Relaxed structures: Fm-3m CaF2(111) on R3m InSe(0001)

7 cells of CaF2(111) on 7 of InSe(0001), with [3-2-1] along [41-50]; the film is strained by +4.8% and +4.8% in the plane and −4.3% along its normal. The learned potential PET-MAD placed the film on the substrate, for up to three pairs of terminations. DFT then relaxed up to 6 Å on each side of the interface, with the rest of the substrate held and the rest of the film rigid, and the same atoms of each slab alone.

The interface (42 Ca, 84 F, 42 In and 42 Se atoms), relaxed in r2SCAN+rVV10:
210
Lattice="-2.011 10.4495 0 -8.044 -6.9663 0 0 0 56" pbc="T T F"
Se -8.039 -6.96 7.304
Se -6.028 -3.477 7.304
Se -8.039 0.006 7.304
Se -4.017 0.006 7.304
Se -6.028 3.489 7.304
Se -2.006 3.489 7.304
Se -4.017 6.972 7.304
In -8.039 -4.638 8.577
In -6.028 -1.155 8.577
In -2.006 -1.155 8.577
In -8.039 2.328 8.577
In -4.017 2.328 8.577
In -6.028 5.812 8.577
In -2.006 5.812 8.577
In -8.044 -4.644 11.372
In -6.033 -1.161 11.372
In -2.011 -1.161 11.372
In -8.044 2.322 11.372
In -4.022 2.322 11.372
In -6.033 5.805 11.372
In -2.011 5.805 11.372
Se -6.033 -3.483 12.643
Se -8.044 0 12.643
Se -4.022 0 12.643
Se 0 0 12.643
Se -6.033 3.483 12.643
Se -2.011 3.483 12.643
Se -4.022 6.966 12.643
Se -8.044 -4.644 15.747
Se -6.033 -1.161 15.747
Se -2.011 -1.161 15.747
Se -8.044 2.322 15.747
Se -4.022 2.322 15.747
Se -6.033 5.805 15.747
Se -2.011 5.805 15.747
In -8.044 -2.322 17.017
In -4.022 -2.322 17.017
In -6.033 1.161 17.017
In -2.011 1.161 17.017
In -8.044 4.644 17.017
In -4.022 4.644 17.017
In -2.011 8.127 17.017
In -8.044 -2.322 19.805
In -4.022 -2.322 19.805
In -6.033 1.161 19.805
In -2.011 1.161 19.805
In -8.044 4.644 19.805
In -4.022 4.644 19.805
In -2.011 8.127 19.805
Se -8.044 -4.644 21.075
Se -6.033 -1.161 21.075
Se -2.011 -1.161 21.075
Se -8.044 2.322 21.075
Se -4.022 2.322 21.075
Se -6.033 5.805 21.075
Se -2.011 5.805 21.075
Se -8.044 -2.322 24.179
Se -4.022 -2.322 24.179
Se -6.033 1.161 24.179
Se -2.011 1.161 24.179
Se -8.044 4.644 24.179
Se -4.022 4.644 24.179
Se -2.011 8.127 24.179
In -6.039 -3.484 25.439
In -4.021 0.007 25.44
In -4.018 6.962 25.438
In -8.042 0.002 25.451
In -6.037 3.483 25.451
In -2.011 3.483 25.453
In -2.01 10.447 25.451
In -6.053 -3.491 28.22
In -8.033 0.002 28.239
In -4.02 0.023 28.221
In -6.044 3.487 28.238
In -4.005 6.951 28.218
In -2.013 10.437 28.239
In -2.011 3.482 28.251
Se -4.02 -2.321 29.439
Se -8.046 -2.307 29.509
Se -6.023 1.17 29.511
Se -1.995 1.152 29.508
Se -8.06 4.649 29.506
Se -4.039 4.631 29.505
Se -2.006 8.108 29.505
F -7.795 -3.927 32.282
F -7.268 0.088 32.276
F -3.556 1.608 32.282
F -6.624 4.062 32.285
F -2.887 5.626 32.291
F -2.357 9.601 32.288
F -4.08 -2.389 32.434
Ca -5.513 -4.227 33.007
Ca -8.672 -1.717 32.976
Ca -4.956 -0.218 33.008
Ca -1.205 1.268 32.975
Ca -8.097 2.261 33.001
Ca -4.363 3.753 32.979
Ca -3.774 7.746 33.011
F -6.409 -2.055 33.696
F -2.634 -0.529 33.697
F -5.826 1.91 33.706
F -2.067 3.422 33.672
F -8.93 4.404 33.703
F -5.204 5.884 33.698
F -1.489 7.438 33.705
F -8.688 -1.716 35.248
F -1.193 1.276 35.247
F -4.36 3.739 35.25
F -5.508 -4.207 35.26
F -4.942 -0.231 35.261
F -8.097 2.263 35.27
F -3.79 7.74 35.261
Ca -6.379 -2.053 35.972
Ca -2.64 -0.554 35.972
Ca -5.801 1.931 35.976
Ca -2.065 3.423 35.963
Ca -8.962 4.416 35.975
Ca -5.222 5.908 35.972
Ca -1.488 7.403 35.976
F -7.811 -3.871 36.67
F -4.076 -2.383 36.672
F -7.239 0.1 36.672
F -3.498 1.594 36.671
F -6.657 4.087 36.672
F -2.932 5.577 36.671
F -2.356 9.564 36.672
F -6.375 -2.051 38.262
F -2.64 -0.558 38.262
F -5.8 1.93 38.262
F -2.065 3.422 38.262
F -8.96 4.417 38.262
F -5.226 5.91 38.262
F -1.491 7.403 38.262
Ca -7.812 -3.876 38.966
Ca -4.077 -2.383 38.966
Ca -7.237 0.105 38.966
Ca -3.502 1.598 38.966
Ca -6.663 4.086 38.966
Ca -2.928 5.579 38.966
Ca -2.353 9.559 38.966
F -5.514 -4.209 39.669
F -8.674 -1.721 39.669
F -4.939 -0.228 39.669
F -1.204 1.265 39.669
F -8.099 2.26 39.669
F -4.365 3.753 39.669
F -3.79 7.734 39.669
F -7.811 -3.876 41.26
F -4.076 -2.383 41.26
F -7.237 0.105 41.26
F -3.502 1.598 41.26
F -6.662 4.086 41.26
F -2.927 5.579 41.26
F -2.353 9.559 41.26
Ca -5.513 -4.207 41.963
Ca -8.674 -1.719 41.963
Ca -4.939 -0.227 41.963
Ca -1.204 1.266 41.963
Ca -8.099 2.261 41.963
Ca -4.364 3.754 41.963
Ca -3.79 7.735 41.963
F -6.376 -2.052 42.667
F -2.641 -0.559 42.667
F -5.801 1.928 42.667
F -2.066 3.421 42.667
F -8.961 4.416 42.667
F -5.226 5.909 42.667
F -1.492 7.402 42.667
F -5.512 -4.21 44.26
F -8.672 -1.722 44.26
F -4.938 -0.229 44.26
F -1.203 1.263 44.26
F -8.098 2.259 44.26
F -4.363 3.751 44.26
F -3.788 7.732 44.26
Ca -6.38 -2.053 44.966
Ca -2.645 -0.56 44.966
Ca -5.806 1.928 44.966
Ca -2.071 3.421 44.966
Ca -8.966 4.416 44.966
Ca -5.231 5.909 44.966
Ca -1.496 7.401 44.966
F -7.811 -3.879 45.679
F -4.076 -2.386 45.679
F -7.236 0.102 45.679
F -3.502 1.595 45.679
F -6.662 4.083 45.679
F -2.927 5.575 45.679
F -2.352 9.556 45.679
F -6.37 -2.055 47.238
F -2.635 -0.562 47.238
F -5.796 1.926 47.238
F -2.061 3.419 47.238
F -8.956 4.414 47.238
F -5.221 5.907 47.238
F -1.486 7.4 47.238
Ca -7.811 -3.882 47.957
Ca -4.077 -2.389 47.957
Ca -7.237 0.099 47.957
Ca -3.502 1.591 47.957
Ca -6.662 4.079 47.957
Ca -2.928 5.572 47.957
Ca -2.353 9.553 47.957
F -5.509 -4.211 48.681
F -8.669 -1.723 48.681
F -4.934 -0.23 48.681
F -1.2 1.263 48.681
F -8.095 2.258 48.681
F -4.36 3.751 48.681
F -3.785 7.731 48.681

The strained slab of Fm-3m CaF2(111) alone (42 Ca and 84 F atoms), relaxed in r2SCAN+rVV10:
126
Lattice="-2.011 10.4495 0 -8.044 -6.9663 0 0 0 30.24" pbc="T T F"
F -7.807 -3.875 6.905
F -4.072 -2.382 6.905
F -7.232 0.106 6.905
F -3.498 1.599 6.905
F -6.658 4.087 6.905
F -2.923 5.58 6.905
F -2.348 9.56 6.905
Ca -5.511 -4.206 7.627
Ca -8.671 -1.718 7.627
Ca -4.937 -0.225 7.627
Ca -1.202 1.268 7.627
Ca -8.097 2.263 7.627
Ca -4.362 3.756 7.627
Ca -3.787 7.736 7.627
F -6.373 -2.051 8.347
F -2.638 -0.559 8.347
F -5.798 1.929 8.347
F -2.063 3.422 8.347
F -8.958 4.417 8.347
F -5.224 5.91 8.347
F -1.489 7.403 8.347
F -5.512 -4.207 9.905
F -8.672 -1.719 9.905
F -4.937 -0.227 9.905
F -1.202 1.266 9.905
F -8.097 2.261 9.905
F -4.362 3.754 9.905
F -3.788 7.735 9.905
Ca -6.376 -2.051 10.618
Ca -2.641 -0.558 10.618
Ca -5.801 1.93 10.618
Ca -2.067 3.423 10.618
Ca -8.961 4.418 10.618
Ca -5.227 5.911 10.618
Ca -1.492 7.403 10.618
F -7.811 -3.876 11.323
F -4.077 -2.383 11.323
F -7.237 0.105 11.323
F -3.502 1.598 11.323
F -6.662 4.085 11.323
F -2.927 5.578 11.323
F -2.353 9.559 11.323
F -6.376 -2.051 12.916
F -2.641 -0.558 12.916
F -5.801 1.93 12.916
F -2.066 3.423 12.916
F -8.961 4.418 12.916
F -5.226 5.911 12.916
F -1.492 7.404 12.916
Ca -7.813 -3.875 13.62
Ca -4.078 -2.382 13.62
Ca -7.238 0.106 13.62
Ca -3.503 1.598 13.62
Ca -6.664 4.086 13.62
Ca -2.929 5.579 13.62
Ca -2.354 9.56 13.62
F -5.515 -4.208 14.324
F -8.675 -1.72 14.324
F -4.94 -0.227 14.324
F -1.206 1.266 14.324
F -8.1 2.261 14.324
F -4.366 3.754 14.324
F -3.791 7.734 14.324
F -7.812 -3.875 15.914
F -4.077 -2.382 15.914
F -7.238 0.106 15.914
F -3.503 1.598 15.914
F -6.663 4.086 15.914
F -2.928 5.579 15.914
F -2.354 9.56 15.914
Ca -5.514 -4.207 16.617
Ca -8.675 -1.719 16.617
Ca -4.94 -0.226 16.617
Ca -1.205 1.267 16.617
Ca -8.1 2.262 16.617
Ca -4.365 3.755 16.617
Ca -3.791 7.735 16.617
F -6.377 -2.052 17.321
F -2.642 -0.559 17.321
F -5.802 1.929 17.321
F -2.067 3.422 17.321
F -8.962 4.417 17.321
F -5.228 5.91 17.321
F -1.493 7.403 17.321
F -5.513 -4.209 18.914
F -8.673 -1.722 18.914
F -4.939 -0.229 18.914
F -1.204 1.264 18.914
F -8.099 2.259 18.914
F -4.364 3.752 18.914
F -3.789 7.733 18.914
Ca -6.381 -2.052 19.621
Ca -2.646 -0.56 19.621
Ca -5.806 1.928 19.621
Ca -2.072 3.421 19.621
Ca -8.967 4.416 19.621
Ca -5.232 5.909 19.621
Ca -1.497 7.402 19.621
F -7.812 -3.878 20.334
F -4.077 -2.386 20.334
F -7.237 0.102 20.334
F -3.502 1.595 20.334
F -6.663 4.083 20.334
F -2.928 5.576 20.334
F -2.353 9.557 20.334
F -6.371 -2.054 21.893
F -2.636 -0.561 21.893
F -5.796 1.927 21.893
F -2.062 3.419 21.893
F -8.957 4.415 21.893
F -5.222 5.907 21.893
F -1.487 7.4 21.893
Ca -7.812 -3.882 22.612
Ca -4.078 -2.389 22.612
Ca -7.238 0.099 22.612
Ca -3.503 1.592 22.612
Ca -6.663 4.08 22.612
Ca -2.929 5.573 22.612
Ca -2.354 9.553 22.612
F -5.51 -4.21 23.335
F -8.67 -1.722 23.335
F -4.935 -0.23 23.335
F -1.201 1.263 23.335
F -8.096 2.258 23.335
F -4.361 3.751 23.335
F -3.786 7.732 23.335
